Relaxed structures: amorphous SiO2/HfO2 with an oxide layer of 75% Ho and 25% Ga

Each slab has the added oxide between SiO2 below and HfO2 above. Learned potentials melted, quenched and relaxed it. DFT then relaxed only its middle, for up to 12 steps.

A slab (Ga2Hf24Ho6O108Si24), relaxed in r2SCAN:
164
Lattice="10.5 0 0 0 10.5 0 0 0 29" pbc="T T F"
O 0.8 4.905 5.305
O 2.121 7.28 5.289
O 3.674 9.359 5.594
O 4.831 1.484 5.698
O 0.813 2.128 5.65
O 10.127 7.461 5.66
O 3.021 3.514 5.766
Si 0.868 6.426 5.872
O 6.137 9.443 5.929
Si 1.425 3.586 6.053
O 0.05 10.174 6.063
Si 4.831 10.38 6.173
Si 3.241 7.932 6.261
O 5.405 4.219 6.439
O 4.287 6.705 6.445
Si 4.372 2.923 6.454
Si 9.913 8.779 6.613
O 6.742 6.724 6.681
Si 0.687 0.964 6.8
O 8.355 8.876 6.843
Si 6.857 8.357 6.925
Si 5.452 5.758 7.052
O 2.126 0.716 7.543
O 1.055 6.288 7.491
O 1.073 3.748 7.629
O 2.691 8.242 7.778
O 4.603 10.493 7.765
O 10.264 1.556 8.024
O 4.023 2.496 7.997
O 0.096 8.623 8.076
Si 3.498 0.993 8.395
Si 1.317 7.613 8.381
O 6.269 8.581 8.411
O 5.309 5.519 8.659
Si 0.381 2.865 8.783
O 9.813 3.808 9.518
O 7.428 4.533 9.606
O 1.416 7.123 9.89
O 3.582 0.696 10.003
O 1.37 2.434 9.974
Si 6.238 5.541 9.964
Si 6.475 8.619 9.992
O 7.616 9.787 10.23
O 8.229 2.032 10.436
O 6.754 7.046 10.43
Si 8.508 3.675 10.464
O 5.147 9.159 10.749
Si 7.536 0.707 11.017
Si 4.601 0.146 11.173
O 5.404 4.884 11.165
O 5.966 1.094 11.281
O 3.254 3.242 11.409
Si 1.877 7.007 11.427
Si 1.76 2.636 11.528
O 3.065 5.89 11.615
O 8.582 4.284 11.934
Si 4.003 4.597 11.881
O 2.251 8.438 11.958
O 1.355 1.313 12.329
O 0.628 6.342 12.294
O 8.152 0.437 12.514
O 0.904 3.696 12.51
O 8.599 8.217 12.61
O 4.083 0.221 12.689
Ho 8.334 6.156 13.143
Si 0.867 5.122 13.342
Ho 2.067 9.962 13.332
O 4.389 4.208 13.394
Si 8.665 9.574 13.422
Ho 10.193 1.847 13.9
O 10.132 10.126 13.882
Ho 6.21 1.109 14.084
O 6.45 5.776 14.076
O 10.021 5.028 14.257
O 2.156 5.291 14.292
O 7.386 9.613 14.516
Si 5.426 4.654 14.57
O 8.257 1.909 14.843
O 2.604 8.716 14.915
O 6.158 3.259 14.976
O 8.561 7.159 15.301
O 1.232 1.81 15.372
Hf 3.031 7.009 15.505
O 5.097 0.663 15.738
O 4.376 5.078 15.777
O 5.086 7.48 15.932
Hf 6.894 8.152 15.924
Ho 2.362 3.582 15.976
Ga 9.809 5.956 15.973
O 1.076 6.579 16.187
Hf 7.726 3.029 16.4
O 8.649 4.717 16.718
O 0.676 4.176 17.3
O 3.186 2.077 17.406
O 9.538 2.084 17.432
Ho 1.22 0.734 17.486
O 6.643 9.419 17.47
O 6.251 4.129 17.602
O 3.132 7.098 17.565
Hf 4.759 0.679 17.651
O 3.115 9.943 17.668
O 6.855 1.605 17.755
O 7.019 6.745 17.79
O 9.9 9.932 17.759
O 3.137 4.658 17.893
Hf 4.971 5.771 17.866
O 9.826 6.686 18.003
Hf 1.461 5.959 18.111
Ga 8.512 0.784 18.384
Si 8.37 6.263 18.625
Hf 10.141 3.355 19.04
O 1.247 2.157 19.204
O 4.899 7.386 19.232
Hf 3.135 8.651 19.177
Hf 6.487 3.125 19.331
Hf 3.043 3.184 19.259
Hf 6.546 8.569 19.284
Hf 10.164 8.676 19.285
O 4.775 2.078 19.359
O 1.373 7.511 19.397
O 8.375 4.895 19.505
O 8.402 2.336 19.635
O 4.916 9.932 19.595
O 1.26 4.703 19.741
O 4.932 4.709 19.685
O 8.332 7.503 19.716
O 1.326 9.956 19.662
O 8.248 10.015 19.715
O 3.089 3.621 21.333
O 6.586 3.623 21.335
O 10.088 3.618 21.337
O 3.088 8.869 21.349
O 6.587 8.871 21.349
O 10.088 8.867 21.348
O 3.089 0.895 21.537
O 6.591 0.896 21.539
O 10.089 0.89 21.541
O 3.088 6.148 21.534
O 6.594 6.147 21.539
O 10.091 6.146 21.535
Hf 1.339 5.033 21.819
Hf 4.84 5.035 21.819
Hf 8.341 5.033 21.822
Hf 1.34 10.281 21.832
Hf 4.839 10.283 21.832
Hf 8.338 10.281 21.834
Hf 3.09 2.372 22.918
Hf 6.59 2.371 22.92
Hf 10.09 2.367 22.921
Hf 3.09 7.614 22.928
Hf 6.591 7.616 22.93
Hf 10.091 7.614 22.928
O 4.84 1.224 23.349
O 1.342 3.662 23.29
O 4.836 3.663 23.29
O 8.335 3.66 23.292
O 1.339 6.467 23.35
O 4.839 6.468 23.348
O 1.34 8.909 23.304
O 4.838 8.909 23.304
O 8.335 8.908 23.306
O 1.34 1.223 23.351
O 8.34 1.222 23.354
O 8.345 6.467 23.353

A slab (Ga2Hf24Ho6O108Si24), relaxed in r2SCAN:
164
Lattice="10.5 0 0 0 10.5 0 0 0 29" pbc="T T F"
O 8.537 1.519 5.21
O 7.627 9.33 5.247
O 7.318 6.586 5.312
O 9.685 7.836 5.442
O 8.149 4.062 5.485
O 0.241 3.421 5.553
O 1.026 5.926 5.716
Si 7.677 0.293 5.941
Si 9.214 2.897 5.869
O 5.529 4.662 5.857
Si 8.112 7.9 5.877
Si 7.079 5.138 6.047
O 2.837 4.144 6.104
Si 0.442 7.311 6.295
O 6.146 0.677 6.374
Si 1.261 4.443 6.354
O 1.574 8.473 6.561
Si 4.309 4.074 6.783
O 4.557 2.524 7.095
O 8.451 0.153 7.359
O 9.367 2.627 7.467
O 7.882 7.853 7.497
O 7.405 5.312 7.638
Si 5.653 1.527 7.694
O 10.353 6.924 7.746
O 3.285 7.091 7.859
Si 2.449 8.462 7.944
O 0.984 4.418 7.974
Si 8.473 1.536 8.227
O 4.376 4.827 8.217
O 7.002 2.208 8.297
O 3.362 9.729 8.292
Si 7.291 6.694 8.487
O 5.745 7.101 8.635
Si 4.351 6.326 8.793
O 5.142 0.765 9.007
Si 0.154 7.475 9.279
O 1.553 8.279 9.269
Si 0.254 4.486 9.42
Si 3.725 0.229 9.52
O 2.616 1.412 9.515
O 9.171 4.154 9.509
O 9 0.972 9.636
O 7.99 6.436 9.915
O 9.758 8.752 9.856
O 0.361 6.029 10.039
O 0.919 3.294 10.314
O 3.788 6.33 10.298
Si 8.104 4.872 10.497
Si 9.707 10.286 10.484
O 6.656 4.198 10.622
Si 1.575 1.857 10.665
O 0.599 0.557 10.908
O 3.917 10.175 11.025
O 8.782 10.088 11.796
Si 3.746 6.64 11.868
O 2.434 2.15 12.002
O 8.659 4.839 12.016
O 4.616 8.034 12.255
O 2.31 6.777 12.506
O 4.865 5.663 12.579
Si 3.995 9.581 12.555
Ho 6.3 3.968 12.674
Si 8.615 9.201 13.124
O 2.51 9.413 13.148
O 7.239 8.367 13.276
Si 2.877 2.774 13.4
Ga 5.978 6.987 13.396
O 9.925 8.3 13.376
O 4.498 2.999 13.563
O 4.99 10.213 13.639
O 2.052 4.146 13.749
Hf 1.33 7.976 13.908
O 8.185 2.657 14.04
Ho 9.327 4.533 13.982
O 7.064 5.552 14.049
O 8.277 10.366 14.283
O 2.519 1.792 14.611
Si 8.115 1.357 15.009
O 1.375 6.279 15.052
O 5.458 7.388 15.146
Ho 6.309 9.419 15.196
Si 1.768 4.732 15.275
O 1.2 9.065 15.553
O 6.63 1.212 15.691
Ho 4.655 2.436 15.748
O 0.349 4.017 15.716
Ho 1.377 0.556 15.902
O 8.595 5.078 15.87
O 9.36 1.249 16.096
Hf 6.827 6.137 16.136
O 2.989 4.331 16.302
O 7.807 8.045 16.324
O 5.633 4.461 16.468
O 3.395 0.865 16.737
Hf 9.594 4.449 17.425
Ho 9.398 7.86 17.711
O 0.275 6.067 17.904
O 5.58 6.562 17.937
O 0.334 2.663 17.957
O 8.206 2.988 18.037
Hf 4.252 4.824 17.958
O 8.16 5.947 18.026
O 5.47 9.573 17.998
O 0.015 9.999 17.968
O 4.976 2.584 18.14
Hf 9.37 1.272 18.163
Hf 4.116 0.665 18.524
O 3.13 6.574 18.546
Ga 4.348 7.983 18.529
O 3.006 9.297 18.822
O 2.601 4.245 19.182
O 7.767 0.8 19.253
O 7.988 8.137 19.439
Hf 6.684 2.866 19.486
Hf 1.411 6.069 19.516
O 2.487 1.131 19.583
Hf 6.909 6.165 19.601
Hf 6.718 9.637 19.648
Hf 1.246 9.842 19.587
Hf 1.36 2.817 19.666
O 5.316 4.608 19.807
O 0.5 7.957 19.931
O 5.411 0.92 20.121
O 10.476 1.047 20.064
O 7.738 4.434 20.092
O 0.176 4.483 20.099
O 5.371 7.984 20.123
O 1.282 2.734 21.726
O 6.53 2.739 21.705
O 1.281 6.239 21.729
O 6.528 6.243 21.708
O 1.282 9.741 21.727
O 6.527 9.75 21.704
O 4.001 2.741 21.909
O 9.255 2.736 21.913
O 3.998 6.243 21.905
O 9.255 6.24 21.916
O 3.999 9.742 21.907
O 9.255 9.739 21.911
Hf 5.118 0.993 22.188
Hf 10.373 0.988 22.208
Hf 5.117 4.493 22.189
Hf 10.37 4.488 22.211
Hf 5.116 7.994 22.187
Hf 10.371 7.99 22.21
Hf 2.537 2.739 23.308
Hf 7.778 2.737 23.294
Hf 2.537 6.24 23.308
Hf 7.778 6.241 23.295
Hf 2.537 9.74 23.309
Hf 7.778 9.741 23.293
O 1.242 0.992 23.685
O 3.686 0.989 23.725
O 6.486 0.997 23.665
O 8.928 0.987 23.727
O 1.24 4.49 23.685
O 3.684 4.492 23.723
O 6.485 4.494 23.662
O 8.924 4.487 23.726
O 1.241 7.992 23.685
O 3.685 7.99 23.724
O 6.486 7.999 23.658
O 8.925 7.991 23.728

A slab (Ga2Hf24Ho6O108Si24), relaxed in r2SCAN:
164
Lattice="10.5 0 0 0 10.5 0 0 0 29" pbc="T T F"
O 0.289 7.352 5.218
O 8.168 8.371 5.217
O 5.524 9.154 5.348
O 7.539 0.433 5.377
O 8.546 5.795 5.426
O 2.95 8.216 5.423
O 7.878 3.098 5.752
Si 9.219 7.242 5.751
Si 7.068 9.426 5.819
O 3.415 0.221 6.079
O 9.895 1.526 6.146
O 10.325 4.081 6.123
Si 1.636 7.568 6.145
Si 4.06 9.236 6.078
Si 8.732 4.411 6.245
Si 8.265 1.59 6.254
O 1.94 2.366 6.272
Si 0.412 2.685 6.688
O 2.099 6.208 6.918
Si 2.875 1.327 7.123
O 1.203 8.597 7.335
O 9.375 7.399 7.369
O 7.112 9.356 7.451
O 4.313 8.902 7.629
O 7.849 1.303 7.833
O 4.19 2.051 7.769
O 8.316 4.594 7.789
Si 10.303 8.498 8.132
O 9.588 9.929 8.082
O 1.874 0.763 8.313
O 0.317 2.795 8.317
O 5.764 4.244 8.318
O 3.12 4.274 8.343
Si 2.657 5.803 8.392
Si 8.041 10.284 8.418
Si 4.426 3.384 8.671
O 3.954 6.67 8.848
Si 7.205 4.524 8.924
Si 3.989 8.283 9.102
Si 0.956 1.681 9.339
O 1.563 6.108 9.555
O 7.106 5.939 9.736
O 0.006 8.136 9.696
O 2.593 8.525 9.937
O 7.587 3.349 9.989
O 7.806 9.904 9.952
O 5.12 8.948 10.077
O 10.288 0.968 10.18
O 4.63 3.016 10.209
O 1.977 2.336 10.411
Si 1.364 7.519 10.384
Si 7.2 6.303 11.295
Si 8.103 9.197 11.357
O 4.831 0.733 11.477
O 8.255 7.553 11.46
Si 5.178 9.677 11.533
Si 4.711 2.34 11.648
Si 7.555 3.328 11.589
Ga 10.002 1.054 11.975
Si 1.868 2.765 11.998
O 7.926 4.95 11.98
O 5.821 6.637 12.009
O 1.116 7.3 11.956
O 1.239 4.214 12.066
O 6.712 9.544 12.157
O 8.57 2.295 12.274
O 6.11 2.975 12.269
O 9.232 9.852 12.309
O 3.435 2.708 12.532
Ho 10.214 5.519 12.596
O 4.304 8.795 12.568
O 1.02 1.605 12.785
Si 5.031 7.45 13.232
O 3.776 6.544 13.667
O 9.75 3.983 14.016
Ho 1.579 7.649 14.189
O 6.077 7.902 14.359
Ho 7.909 9.563 14.415
O 10.131 6.585 14.479
Ho 8.174 2.484 14.627
O 9.372 0.773 14.829
O 6.703 0.732 14.923
O 1.806 5.527 15.003
Ga 3.526 5.81 15.37
Hf 10.494 4.761 15.64
O 1.196 9.265 15.649
O 3.239 7.664 15.865
O 5.1 5.35 16.049
Ho 0.568 0.917 16.191
O 1.298 3.235 16.235
Si 5.866 0.778 16.339
O 8.623 3.652 16.31
O 7.787 8.637 16.252
O 5.393 2.338 16.439
O 4.879 10.013 16.433
Ho 5.511 7.943 16.581
Hf 2.34 8.818 17.306
O 2.39 0.317 17.608
O 6.997 0.503 17.596
Hf 5.097 3.993 17.586
O 3.129 5.143 17.777
O 10.37 5.076 17.814
O 10.03 10.259 17.811
O 6.953 5.308 17.854
O 10.286 2.392 17.955
Hf 8.274 9.235 18.049
Hf 1.656 3.637 18.21
Hf 8.52 3.733 18.317
O 3.893 7.96 18.357
O 3.592 2.788 18.462
O 1.365 7.508 18.612
O 6.502 8.171 18.563
O 6.517 3.03 18.727
O 8.895 7.565 19.042
Hf 3.249 6.4 19.328
Hf 3.09 1.029 19.405
Hf 10.415 6.366 19.392
Hf 6.971 6.465 19.403
Hf 10.301 1.04 19.452
Hf 6.828 1.244 19.52
O 1.489 2.309 19.726
O 8.624 2.296 19.761
O 5.056 5.489 19.766
O 5 0.35 19.87
O 1.564 5.133 19.905
O 8.629 5.138 19.909
O 8.379 10.316 19.896
O 1.505 10.3 19.999
O 3.282 1.107 21.579
O 6.779 1.104 21.578
O 10.282 1.102 21.578
O 3.275 6.356 21.574
O 6.781 6.353 21.576
O 10.284 6.353 21.576
O 3.28 3.829 21.769
O 6.782 3.827 21.77
O 10.281 3.824 21.765
O 3.282 9.081 21.77
O 6.781 9.077 21.768
O 10.281 9.077 21.767
Hf 1.53 4.947 22.058
Hf 5.031 4.945 22.057
Hf 8.533 4.944 22.058
Hf 1.532 10.197 22.061
Hf 5.032 10.198 22.062
Hf 8.532 10.195 22.06
Hf 3.28 2.362 23.162
Hf 6.781 2.36 23.161
Hf 10.281 2.36 23.16
Hf 3.279 7.609 23.158
Hf 6.78 7.61 23.158
Hf 10.281 7.609 23.159
O 1.531 1.069 23.533
O 5.032 1.07 23.535
O 8.53 1.068 23.53
O 1.53 6.318 23.532
O 5.027 6.32 23.525
O 8.533 6.318 23.528
O 1.529 3.511 23.587
O 5.03 3.511 23.587
O 8.532 3.51 23.588
O 1.53 8.76 23.588
O 5.031 8.76 23.587
O 8.53 8.759 23.587

A slab (Ga2Hf24Ho6O108Si24), relaxed in r2SCAN:
164
Lattice="10.5 0 0 0 10.5 0 0 0 29" pbc="T T F"
O 8.62 4.161 5.131
O 5.714 4.137 5.324
O 0.747 5.16 5.289
O 2.702 7.331 5.417
O 5.277 7.773 5.603
O 7.341 6.293 5.741
O 3.892 2.138 5.751
Si 7.195 4.681 5.802
O 3.81 9.864 5.929
Si 10.064 4.243 5.951
O 3.202 4.806 6.04
Si 2.022 5.938 6.006
Si 4.367 3.67 6.174
Si 3.845 8.242 6.171
O 0.061 2.708 6.3
O 7.486 8.92 6.389
Si 6.628 7.547 6.457
O 9.301 0.423 6.57
Si 3.911 0.792 6.709
Si 8.727 9.537 7.221
O 7.202 4.192 7.34
O 9.757 8.275 7.303
Si 9.943 1.676 7.424
O 9.688 4.899 7.402
O 1.394 6.51 7.389
O 2.667 0.768 7.72
O 5.21 1.019 7.705
O 4.679 3.568 7.763
O 3.847 7.892 7.775
O 6.277 7.185 8.024
Si 0.535 7.675 8.109
Si 8.517 4.153 8.259
O 8.979 2.593 8.376
O 1.433 8.998 8.353
O 0.371 0.977 8.556
Si 5.148 2.332 8.692
O 8.257 10.079 8.671
Si 1.675 0.043 8.757
Si 4.896 7.31 8.882
O 4.64 5.797 9.466
O 0.17 7.095 9.548
O 6.133 3.295 9.615
O 4.041 1.901 9.866
O 8.827 4.355 9.851
O 4.849 8.401 10.067
Si 8.013 0.119 10.186
O 2.114 0.163 10.284
Si 5.492 4.69 10.371
O 6.448 10.424 10.449
O 8.299 1.668 10.603
O 6.797 5.591 10.748
Si 9.106 3.033 10.855
Si 3.264 1.042 10.999
Si 0.201 7.004 11.148
O 0.143 2.687 11.214
Si 5.404 9.429 11.206
O 8.931 9.742 11.157
O 9.219 6.471 11.484
O 4.752 4.163 11.671
O 1.403 6.049 11.682
O 4.258 10.497 11.726
Si 8.023 5.434 11.769
O 0.455 8.424 11.899
O 2.487 1.937 12.191
O 8.506 3.858 12.157
O 6.052 8.643 12.41
Si 9.966 9.61 12.39
Si 0.813 2.019 12.572
O 0.294 0.471 12.679
O 7.585 5.805 13.265
Si 1.638 5.95 13.305
Ho 4.204 3.358 13.559
O 9.107 9.145 13.689
O 2.563 4.664 13.79
O 0.44 2.869 13.88
O 2.548 7.197 13.897
Ho 7.181 7.824 13.942
O 0.214 5.765 13.99
Ho 9.037 4.508 14.486
O 5.112 4.896 14.809
Ga 3.987 6.367 14.762
O 5.336 7.537 15.22
O 3.673 2.337 15.452
O 7.223 9.458 15.613
Ga 9.111 9.574 15.556
O 7.283 3.211 15.723
O 7.776 6.144 15.7
Ho 1.496 3.819 15.759
O 9.385 0.8 15.948
O 9.987 8.053 16.144
O 3.248 9.676 16.174
O 2.932 6.174 16.272
Ho 1.773 8.167 16.285
Hf 6.435 4.784 16.422
O 10.141 4.937 16.39
O 1.351 1.783 16.671
Hf 5.868 8.582 16.824
Hf 3.191 1.058 16.86
Ho 7.376 1.307 17.059
Hf 9.136 6.459 17.262
Hf 10.366 0.898 17.85
O 1.903 4.355 17.845
O 1.05 9.708 17.821
O 5.337 10.294 17.753
O 4.934 4.634 17.852
O 7.391 7.806 17.887
O 7.845 5.017 17.997
O 9.005 2.408 18.122
O 8.534 10.26 18.088
Hf 3.27 5.816 18.217
O 1.924 7.267 18.423
O 4.644 7.668 18.381
O 3.728 1.97 18.613
O 6.557 2.375 18.832
O 9.8 7.477 19.017
O 0.878 1.742 19.345
Hf 8.147 3.668 19.442
Hf 8.323 8.869 19.446
Hf 4.916 3.308 19.484
Hf 1.058 8.679 19.532
Hf 4.707 9.295 19.488
Hf 1.258 3.559 19.573
O 10.017 4.455 19.989
O 3.127 4.621 20.017
O 2.871 9.704 20.031
O 6.546 9.703 20.111
O 10.012 9.879 20.101
O 6.45 4.569 20.156
O 1.255 3.366 21.691
O 4.753 3.371 21.688
O 8.262 3.366 21.691
O 1.258 8.615 21.698
O 4.757 8.62 21.696
O 8.266 8.614 21.699
O 1.254 0.643 21.894
O 4.755 0.645 21.888
O 8.258 0.641 21.892
O 1.256 5.894 21.892
O 4.758 5.898 21.884
O 8.258 5.894 21.888
Hf 3.007 4.783 22.172
Hf 6.507 4.784 22.171
Hf 10.007 4.781 22.176
Hf 3.004 10.031 22.181
Hf 6.505 10.032 22.18
Hf 10.007 10.029 22.185
Hf 1.254 2.12 23.279
Hf 4.754 2.121 23.273
Hf 8.256 2.118 23.277
Hf 1.258 7.366 23.283
Hf 4.759 7.367 23.278
Hf 8.26 7.365 23.282
O 3.004 3.416 23.647
O 6.503 3.415 23.643
O 3.006 0.975 23.703
O 6.503 0.975 23.701
O 10.004 0.973 23.707
O 10.005 3.414 23.652
O 3.011 6.221 23.7
O 6.507 6.221 23.699
O 10.007 6.219 23.704
O 3.006 8.663 23.655
O 6.509 8.663 23.652
O 10.01 8.662 23.661

A slab (Ga2Hf24Ho6O108Si24), relaxed in r2SCAN:
164
Lattice="10.5 0 0 0 10.5 0 0 0 29" pbc="T T F"
O 6.755 5.609 5.325
O 3.919 6.022 5.315
O 9.316 6.219 5.332
O 10.026 8.776 5.331
O 8.464 3.611 5.499
O 1.366 6.71 5.497
O 8.96 0.891 5.714
Si 8.218 5.173 5.898
Si 10.4 7.28 5.899
O 2.693 2.35 6.012
Si 5.292 5.45 5.998
O 5.055 3.831 6.066
O 0.951 0.298 6.179
Si 9.948 10.167 6.181
Si 2.692 6.386 6.349
Si 8.991 2.382 6.418
O 4.995 1.237 6.706
Si 4.161 2.634 6.683
O 0.071 2.704 6.69
Si 1.38 1.749 6.777
O 3.12 7.67 7.243
O 5.299 9.043 7.317
O 2.547 5.173 7.442
O 5.401 6.365 7.365
O 8.339 5.241 7.517
O 10.437 7.407 7.53
O 9.418 9.768 7.679
Si 5.199 0.071 7.832
O 8.08 2.36 7.772
Si 4.609 7.704 7.9
O 3.86 3.095 8.205
O 1.715 1.569 8.34
O 6.625 0.3 8.54
Si 9.597 8.398 8.529
O 3.906 0.121 8.81
Si 3.162 4.442 8.77
O 8.208 7.57 8.799
Si 8.342 5.941 8.958
Si 7.564 1.528 9.076
O 1.725 9.492 9.069
Si 2.433 0.447 9.244
O 4.887 7.566 9.495
O 4.329 5.102 9.606
O 9.773 5.503 9.618
O 1.797 4.392 9.761
O 6.972 5.655 9.828
O 6.632 2.501 9.994
O 1.673 6.918 10.029
O 10.155 8.54 10.04
O 8.789 1.061 10.051
Si 5.437 6.142 10.202
Si 1.245 8.482 10.21
Si 0.755 5.546 10.261
O 2.557 0.755 10.816
Si 6.44 2.156 11.581
O 5.876 0.645 11.659
Si 9.159 1.258 11.667
O 1.881 8.861 11.66
O 5.088 6.251 11.751
O 0.471 5.648 11.874
O 10.463 2.133 11.96
Si 2.81 10.222 12.048
O 4.22 9.399 12.249
O 7.907 2.14 12.293
O 5.45 3.162 12.31
O 9.206 10.256 12.31
Ho 3.167 6.846 12.416
O 6.924 8.938 12.687
Si 5.693 9.995 12.791
O 9.275 7.619 12.909
O 2.755 4.688 12.956
Si 8.496 9.075 13.214
O 2.367 0.532 13.299
Ho 0.835 3.493 13.319
Si 10.325 6.439 13.259
Hf 4.432 4.035 13.723
O 1.206 6.992 13.924
O 9.738 5.092 13.975
O 5.587 0.107 14.275
O 3.874 7.506 14.287
O 5.688 5.322 14.455
O 8.522 9.441 14.752
Ga 1.818 0.625 15.014
O 3.822 2.748 15.034
O 1.103 2.315 15.062
Ho 7.74 4.684 15.107
Ga 2.284 7.957 15.151
O 1.251 9.428 15.546
O 6.685 2.732 15.635
Hf 5.094 1.369 15.788
O 7.373 6.648 15.826
Hf 5.028 6.6 15.909
O 3.322 0.251 16.096
O 3.348 5.413 16.102
Ho 7.761 9.542 16.711
O 3.311 7.879 16.783
Ho 2.357 2.964 16.964
O 8.447 4.52 17.202
O 6.247 0.59 17.334
O 5.793 5.179 17.347
O 5.972 7.965 17.348
O 0.879 4.653 17.364
Hf 2.129 9.657 17.549
O 1.296 1.017 17.565
O 1.041 7.812 17.613
O 8.94 0.65 17.706
O 4.25 2.065 17.68
Ho 7.627 2.466 17.675
Hf 2.342 6.097 17.785
Hf 7.59 6.335 17.843
O 8.668 8.148 18.003
O 3.166 4.288 18.541
O 3.747 9.803 18.838
Hf 5.103 0.907 19.042
Hf 10.399 1.154 19.027
Hf 10.252 4.418 19.021
Hf 4.952 4.671 19.084
O 3.84 6.566 19.102
Hf 10.264 7.777 19.127
Hf 5.031 8.169 19.095
O 9.112 2.781 19.195
O 9.089 6.065 19.248
O 6.135 2.784 19.437
O 0.782 9.713 19.419
O 1.09 2.789 19.544
O 1.092 6.181 19.578
O 6.347 6.365 19.562
O 6.284 9.764 19.604
O 5.122 1.02 21.2
O 10.373 1.026 21.198
O 5.126 4.521 21.2
O 10.376 4.527 21.199
O 5.128 8.026 21.203
O 10.38 8.019 21.201
O 2.397 1.02 21.393
O 7.647 1.022 21.397
O 2.401 4.521 21.396
O 7.651 4.522 21.394
O 2.406 8.02 21.394
O 7.653 8.019 21.396
Hf 1.283 2.771 21.681
Hf 6.533 2.772 21.684
Hf 1.285 6.272 21.684
Hf 6.537 6.271 21.685
Hf 1.286 9.769 21.68
Hf 6.534 9.77 21.685
Hf 3.869 1.019 22.783
Hf 9.118 1.021 22.782
Hf 3.869 4.518 22.784
Hf 9.12 4.521 22.784
Hf 3.872 8.02 22.785
Hf 9.122 8.02 22.784
O 10.412 9.773 23.148
O 2.72 2.768 23.21
O 5.16 2.77 23.152
O 7.97 2.773 23.211
O 10.41 2.773 23.15
O 2.722 6.271 23.214
O 5.163 6.268 23.154
O 7.973 6.27 23.213
O 10.414 6.271 23.156
O 2.721 9.769 23.21
O 5.163 9.772 23.158
O 7.972 9.769 23.211

A slab (Ga2Hf24Ho6O108Si24), relaxed in r2SCAN:
164
Lattice="10.5 0 0 0 10.5 0 0 0 29" pbc="T T F"
O 10.09 9.16 5.181
O 9.346 1.275 5.265
O 10.116 6.56 5.25
O 9.196 4.045 5.397
O 2.081 8.043 5.49
Si 0.441 7.893 5.762
O 7.469 5.895 5.931
Si 9.087 5.543 6.042
Si 9.2 10.285 5.957
O 4.703 9.292 6.081
O 7.614 9.796 6.053
O 5.853 1.203 6.247
Si 9.341 2.633 6.186
O 4.55 5.86 6.238
Si 3.198 8.731 6.563
Si 6.062 10.117 6.592
O 5.995 3.833 6.708
Si 6.083 5.442 6.704
O 0.166 2.857 7.088
Si 6.465 2.39 7.19
O 8.076 2.392 7.166
O 2.293 9.936 7.157
Si 3.392 6.002 7.439
O 0.282 7.858 7.404
O 10.027 10.475 7.362
O 1.754 5.787 7.505
O 9.614 5.577 7.619
O 3.493 7.612 7.715
O 6.267 6.156 8.147
Si 1.002 10.329 8.057
Si 0.398 6.431 8.214
O 6.15 9.936 8.209
O 3.85 4.76 8.409
O 1.461 1.271 8.638
Si 0.568 2.601 8.63
O 6.029 2.026 8.708
Si 5.592 0.525 9.297
O 0.605 4.103 9.34
O 8.123 4.309 9.384
O 0.686 9.504 9.366
Si 7.073 5.564 9.481
O 9.716 2.232 9.561
O 4.079 0.07 9.737
O 0.701 6.86 9.736
Si 9.559 3.788 10.038
Si 4.173 4.61 10.034
O 5.799 4.858 10.237
O 7.959 6.709 10.192
Si 0.815 8.348 10.441
O 6.422 0.54 10.722
O 4.059 3.111 10.658
O 3.378 5.637 11.014
O 2.304 8.732 11.055
Si 3.327 10.025 11.145
O 9.934 8.365 11.3
O 9.645 4.263 11.536
Si 8.506 7.576 11.484
O 7.284 8.651 11.559
O 2.523 0.745 11.831
Ho 6.141 2.788 11.889
Si 6.313 9.854 11.889
O 4.692 9.526 11.996
Ga 3.108 2.447 12.207
Si 3.032 5.47 12.639
O 6.635 4.828 12.683
O 2.375 3.994 12.825
O 8.686 6.663 12.784
Ga 8.461 4.588 12.866
O 7.929 2.534 12.997
O 4.636 1.911 13.124
O 2.067 6.669 13.185
O 6.689 10.488 13.291
O 4.386 5.669 13.496
Si 5.858 5.296 14.087
O 2.914 9.121 14.216
Ho 4.662 0.06 14.447
O 9.593 0.175 14.383
Si 2.103 7.75 14.443
Hf 8.004 1.186 14.482
O 9.072 4.71 14.527
O 6.567 6.562 14.827
O 0.587 8.246 14.778
O 5.834 3.977 14.997
Ho 9.299 6.904 14.951
O 1.301 2.278 15.136
Ho 1.071 0.039 15.161
Hf 10.458 3.646 15.512
O 6.423 0.708 15.737
O 0.521 5.649 15.687
O 3.197 0.692 15.821
O 2.711 7.012 15.806
O 8.828 2.426 15.933
O 2.647 4.364 16.418
Si 1.916 5.785 16.505
O 8.532 8.126 16.59
Hf 3.132 2.439 16.671
Ho 6.414 7.375 16.869
Ho 6.477 3.961 17.014
O 0.239 0.388 17.298
O 4.948 2.32 17.431
O 5.07 5.603 17.417
O 7.876 5.649 17.449
O 5.215 9.333 17.374
O 0.003 3.579 17.475
O 8.219 0.074 17.789
Hf 6.294 0.721 17.827
Hf 9.267 1.87 17.935
Hf 9.611 9.124 18
O 1.453 5.921 18.075
O 7.417 2.424 18.305
O 1.202 8.835 18.294
O 2.255 2.134 18.403
O 6.083 7.391 19.142
Hf 1.294 0.422 19.243
Hf 1.14 3.784 19.157
O 9.652 7.444 19.194
Hf 4.701 5.739 19.334
Hf 8.305 5.909 19.349
Hf 4.732 8.957 19.277
O 0.008 2.135 19.522
Hf 1.322 7.291 19.502
O 3.351 7.362 19.46
O 6.155 10.272 19.668
O 2.965 4.62 19.804
O 9.972 4.845 19.811
O 6.51 4.865 19.789
O 3.039 10.071 19.815
O 10.054 10.054 19.821
O 1.239 0.906 21.46
O 4.75 0.901 21.464
O 8.25 0.906 21.462
O 1.234 6.154 21.457
O 4.75 6.151 21.459
O 8.238 6.157 21.46
O 4.742 3.625 21.648
O 1.245 8.881 21.646
O 1.239 3.63 21.651
O 8.24 3.63 21.653
O 4.747 8.878 21.652
O 8.246 8.879 21.657
Hf 2.991 4.744 21.938
Hf 6.491 4.748 21.943
Hf 9.988 4.749 21.941
Hf 2.995 9.997 21.944
Hf 6.498 9.996 21.946
Hf 9.995 10.001 21.944
Hf 1.24 2.164 23.042
Hf 4.743 2.163 23.043
Hf 8.242 2.163 23.043
Hf 1.242 7.414 23.037
Hf 4.744 7.41 23.041
Hf 8.244 7.411 23.044
O 2.992 0.872 23.411
O 6.499 0.873 23.415
O 9.995 0.873 23.418
O 2.992 6.121 23.403
O 6.493 6.121 23.416
O 9.989 6.122 23.413
O 2.991 3.313 23.468
O 6.488 3.314 23.472
O 9.99 3.315 23.47
O 2.992 8.561 23.469
O 6.492 8.563 23.474
O 9.998 8.564 23.47
